Relaxed structures from a DFT study of XeF2 adsorbed on amorphous Al2O3 with 7.2 F per nm²

They can include metastable forms and reference structures, such as a clean host or a free molecule. Learned potentials proposed many of the starting structures, and made any amorphous part.

A slab (Al36F10H6O53Xe), relaxed in r2SCAN+rVV10 with the first 52 atoms held:
106
Lattice="10.3634 0 0 -0.0736 10.699 0 0 0 32" pbc="T T F"
H 0.559 4.656 5
H 9.607 0.713 5.199
H 5.632 10.403 5.731
O 0.467 5.129 5.829
O 9.748 10.666 5.761
H 9.216 6.821 6.071
O 5.081 10.394 6.52
H 5.85 3.325 6.611
H 1.074 0.032 6.696
O 8.667 6.339 6.703
O 9.895 2.857 6.856
O 7.309 9.059 6.923
O 7.394 1.112 7.008
O 5.21 2.731 7.013
O 2.407 3.369 7.13
Al 9.449 4.684 7.081
Al 1.776 5.05 7.104
O 2.843 6.349 7.106
Al 8.641 10.293 7.097
O 1.708 0.529 7.281
Al 1.059 2.227 7.485
Al 5.694 1.061 7.626
O 7.882 4.029 7.639
O 9.609 8.793 7.656
Al 8.473 2.212 7.85
Al 5.698 9.097 7.78
Al 8.071 7.673 7.858
O 3.776 9.044 8.201
Al 3.864 3.176 8.336
O 0.419 4.942 8.326
O 9.387 0.712 8.424
Al 3.141 7.388 8.432
O 4.031 1.361 8.509
O 6.329 7.542 8.528
Al 2.936 10.63 8.5
O 5.972 10.427 8.972
Al 6.879 4.149 9.114
O 0.801 2.328 9.245
O 5.134 4.168 9.174
Al 10.305 8.272 9.16
O 1.593 7.613 9.329
O 9.011 7.104 9.36
O 7.605 2.534 9.503
O 2.728 4.054 9.619
Al 0.226 0.58 9.739
O 4.096 6.629 9.674
Al 0.954 4.024 9.782
O 1.936 10.629 9.955
O 7.274 5.504 10.122
Al 5.875 6.843 10.183
O 9.971 9.604 10.252
Al 4.009 4.947 10.604
Al 8.877 5.943 10.71
Al 5.893 10.093 10.681
O 10.069 4.606 10.89
Al 8.133 1.842 11.045
Al 1.991 7.238 11.042
O 9.811 1.267 11.227
O 6.343 8.379 11.21
O 7.015 0.559 11.473
O 2.487 5.627 11.532
O 5.217 5.72 11.638
O 0.311 7.437 11.655
Al 2.601 10.428 11.684
O 4.461 10.547 11.66
Al 10.08 9.14 11.903
O 2.774 8.527 11.984
O 8.052 3.241 12.113
O 2.298 1.428 12.322
O 5.213 2.49 12.296
O 8.614 5.907 12.531
O 0.904 10.182 12.59
Al 0.451 1.204 12.748
Al 9.547 4.284 12.719
Al 5.746 0.69 12.937
F 0.42 3.006 12.933
Al 7.059 8.488 12.948
O 8.841 8.519 12.943
Al 3.614 2.325 13.051
Al 6.629 3.169 13.185
Al 2.265 5.217 13.271
Al 9.966 6.956 13.344
Al 5.149 5.955 13.371
O 0.556 5.433 13.476
O 3.207 3.864 13.597
Al 2.771 8.129 13.723
O 6.605 9.994 13.695
O 6.483 7.071 13.823
O 3.48 6.511 13.855
O 9.522 1.171 14.044
O 6.172 4.645 13.983
F 4.266 1.019 14.053
O 6.816 1.685 14.07
F 1.07 7.876 14.153
O 8.727 4.091 14.412
Al 7.659 5.629 14.382
Al 7.922 0.418 14.658
F 3.465 9.258 14.685
F 9.025 6.751 14.859
Al 9.418 2.629 15.149
F 8.252 9.898 15.747
F 0.51 2.937 15.868
F 8.289 1.772 16.124
F 7.152 5.785 16.153
Xe 6.821 7.727 17.063
F 6.472 9.394 17.963

A slab (Al36F10H6O53Xe), relaxed in r2SCAN+rVV10 with the first 52 atoms held:
106
Lattice="10.3634 0 0 -0.0736 10.699 0 0 0 32" pbc="T T F"
H 0.559 4.656 5
H 9.607 0.713 5.199
H 5.632 10.403 5.731
O 0.467 5.129 5.829
O 9.748 10.666 5.761
H 9.216 6.821 6.071
O 5.081 10.394 6.52
H 5.85 3.325 6.611
H 1.074 0.032 6.696
O 8.667 6.339 6.703
O 9.895 2.857 6.856
O 7.309 9.059 6.923
O 7.394 1.112 7.008
O 5.21 2.731 7.013
O 2.407 3.369 7.13
Al 9.449 4.684 7.081
Al 1.776 5.05 7.104
O 2.843 6.349 7.106
Al 8.641 10.293 7.097
O 1.708 0.529 7.281
Al 1.059 2.227 7.485
Al 5.694 1.061 7.626
O 7.882 4.029 7.639
O 9.609 8.793 7.656
Al 8.473 2.212 7.85
Al 5.698 9.097 7.78
Al 8.071 7.673 7.858
O 3.776 9.044 8.201
Al 3.864 3.176 8.336
O 0.419 4.942 8.326
O 9.387 0.712 8.424
Al 3.141 7.388 8.432
O 4.031 1.361 8.509
O 6.329 7.542 8.528
Al 2.936 10.63 8.5
O 5.972 10.427 8.972
Al 6.879 4.149 9.114
O 0.801 2.328 9.245
O 5.134 4.168 9.174
Al 10.305 8.272 9.16
O 1.593 7.613 9.329
O 9.011 7.104 9.36
O 7.605 2.534 9.503
O 2.728 4.054 9.619
Al 0.226 0.58 9.739
O 4.096 6.629 9.674
Al 0.954 4.024 9.782
O 1.936 10.629 9.955
O 7.274 5.504 10.122
Al 5.875 6.843 10.183
O 9.971 9.604 10.252
Al 4.009 4.947 10.604
Al 8.876 5.947 10.705
Al 5.899 10.095 10.686
O 10.065 4.613 10.878
Al 8.138 1.842 11.037
Al 1.987 7.238 11.043
O 9.81 1.256 11.233
O 6.347 8.372 11.207
O 7.02 0.565 11.478
O 2.486 5.628 11.53
O 5.219 5.708 11.64
O 0.309 7.442 11.658
Al 2.604 10.428 11.691
O 4.468 10.549 11.67
Al 10.083 9.142 11.904
O 2.771 8.528 11.978
O 8.057 3.236 12.106
O 2.315 1.427 12.341
O 5.248 2.47 12.336
O 8.619 5.921 12.519
O 0.902 10.19 12.595
Al 9.553 4.293 12.701
Al 0.458 1.212 12.759
Al 5.745 0.693 12.947
F 0.428 3.011 12.864
Al 7.06 8.447 12.941
O 8.846 8.535 12.961
Al 3.631 2.326 13.067
Al 6.675 3.152 13.217
Al 2.27 5.22 13.27
Al 5.145 5.932 13.375
Al 9.969 6.956 13.353
O 0.562 5.434 13.468
O 3.258 3.89 13.579
O 6.621 9.974 13.65
Al 2.771 8.133 13.72
O 6.487 7.038 13.818
O 3.481 6.516 13.857
O 6.172 4.623 14.011
F 4.284 1.033 14.084
O 9.518 1.187 14.073
O 6.847 1.671 14.133
F 1.071 7.875 14.152
O 8.742 4.096 14.371
Al 7.669 5.636 14.391
Al 7.939 0.337 14.538
F 3.441 9.31 14.636
F 9.018 6.744 14.862
Al 9.5 2.68 15.16
F 0.721 2.97 15.571
F 8.184 10.132 15.882
F 7.23 5.592 16.191
F 8.483 2.225 16.409
Xe 6.089 4.06 17.185
F 5.065 2.745 18.161

A slab (Al36F10H6O53Xe), relaxed in r2SCAN+rVV10 with the first 52 atoms held:
106
Lattice="10.3634 0 0 -0.0736 10.699 0 0 0 32" pbc="T T F"
H 0.559 4.656 5
H 9.607 0.713 5.199
H 5.632 10.403 5.731
O 0.467 5.129 5.829
O 9.748 10.666 5.761
H 9.216 6.821 6.071
O 5.081 10.394 6.52
H 5.85 3.325 6.611
H 1.074 0.032 6.696
O 8.667 6.339 6.703
O 9.895 2.857 6.856
O 7.309 9.059 6.923
O 7.394 1.112 7.008
O 5.21 2.731 7.013
O 2.407 3.369 7.13
Al 9.449 4.684 7.081
Al 1.776 5.05 7.104
O 2.843 6.349 7.106
Al 8.641 10.293 7.097
O 1.708 0.529 7.281
Al 1.059 2.227 7.485
Al 5.694 1.061 7.626
O 7.882 4.029 7.639
O 9.609 8.793 7.656
Al 8.473 2.212 7.85
Al 5.698 9.097 7.78
Al 8.071 7.673 7.858
O 3.776 9.044 8.201
Al 3.864 3.176 8.336
O 0.419 4.942 8.326
O 9.387 0.712 8.424
Al 3.141 7.388 8.432
O 4.031 1.361 8.509
O 6.329 7.542 8.528
Al 2.936 10.63 8.5
O 5.972 10.427 8.972
Al 6.879 4.149 9.114
O 0.801 2.328 9.245
O 5.134 4.168 9.174
Al 10.305 8.272 9.16
O 1.593 7.613 9.329
O 9.011 7.104 9.36
O 7.605 2.534 9.503
O 2.728 4.054 9.619
Al 0.226 0.58 9.739
O 4.096 6.629 9.674
Al 0.954 4.024 9.782
O 1.936 10.629 9.955
O 7.274 5.504 10.122
Al 5.875 6.843 10.183
O 9.971 9.604 10.252
Al 4.009 4.947 10.604
Al 8.882 5.93 10.679
Al 5.853 10.139 10.691
O 10.086 4.604 10.884
Al 2.005 7.242 11.042
Al 8.104 1.881 11.058
O 9.766 1.255 11.229
O 6.322 8.444 11.236
O 6.919 0.662 11.487
O 4.173 3.237 11.502
O 2.474 5.616 11.581
O 5.214 5.843 11.645
O 0.346 7.449 11.684
Al 2.551 10.432 11.703
O 4.417 10.669 11.687
Al 10.079 9.123 11.9
O 2.795 8.534 11.986
O 8.062 3.284 12.107
O 2.178 1.438 12.351
O 8.64 5.952 12.444
O 5.259 2.766 12.477
O 0.874 10.178 12.606
Al 9.503 4.34 12.704
Al 0.366 1.198 12.764
Al 3.507 2.348 12.928
Al 5.745 0.708 12.973
F 0.348 3.023 12.956
Al 7.063 8.531 12.984
O 8.838 8.541 12.952
Al 2.186 5.308 13.295
Al 9.88 6.957 13.348
Al 5.209 6.083 13.363
Al 6.948 3.374 13.486
O 0.494 5.42 13.534
Al 2.767 8.131 13.732
O 6.597 10.051 13.699
F 2.879 3.766 13.794
O 3.463 6.468 13.871
O 6.478 7.171 13.919
F 4.215 1.143 13.989
O 9.46 1.201 14.063
O 6.753 1.747 14.073
O 6.093 4.762 14.108
F 1.088 7.842 14.165
O 8.528 4.038 14.405
F 3.502 9.314 14.588
Al 7.877 0.432 14.715
Al 7.461 5.781 14.847
F 8.983 6.725 14.875
Al 9.381 2.643 15.18
F 8.251 9.892 15.724
F 0.487 3.049 15.803
F 8.236 1.782 16.133
F 7.152 5.702 16.463
Xe 4.456 3.187 16.989
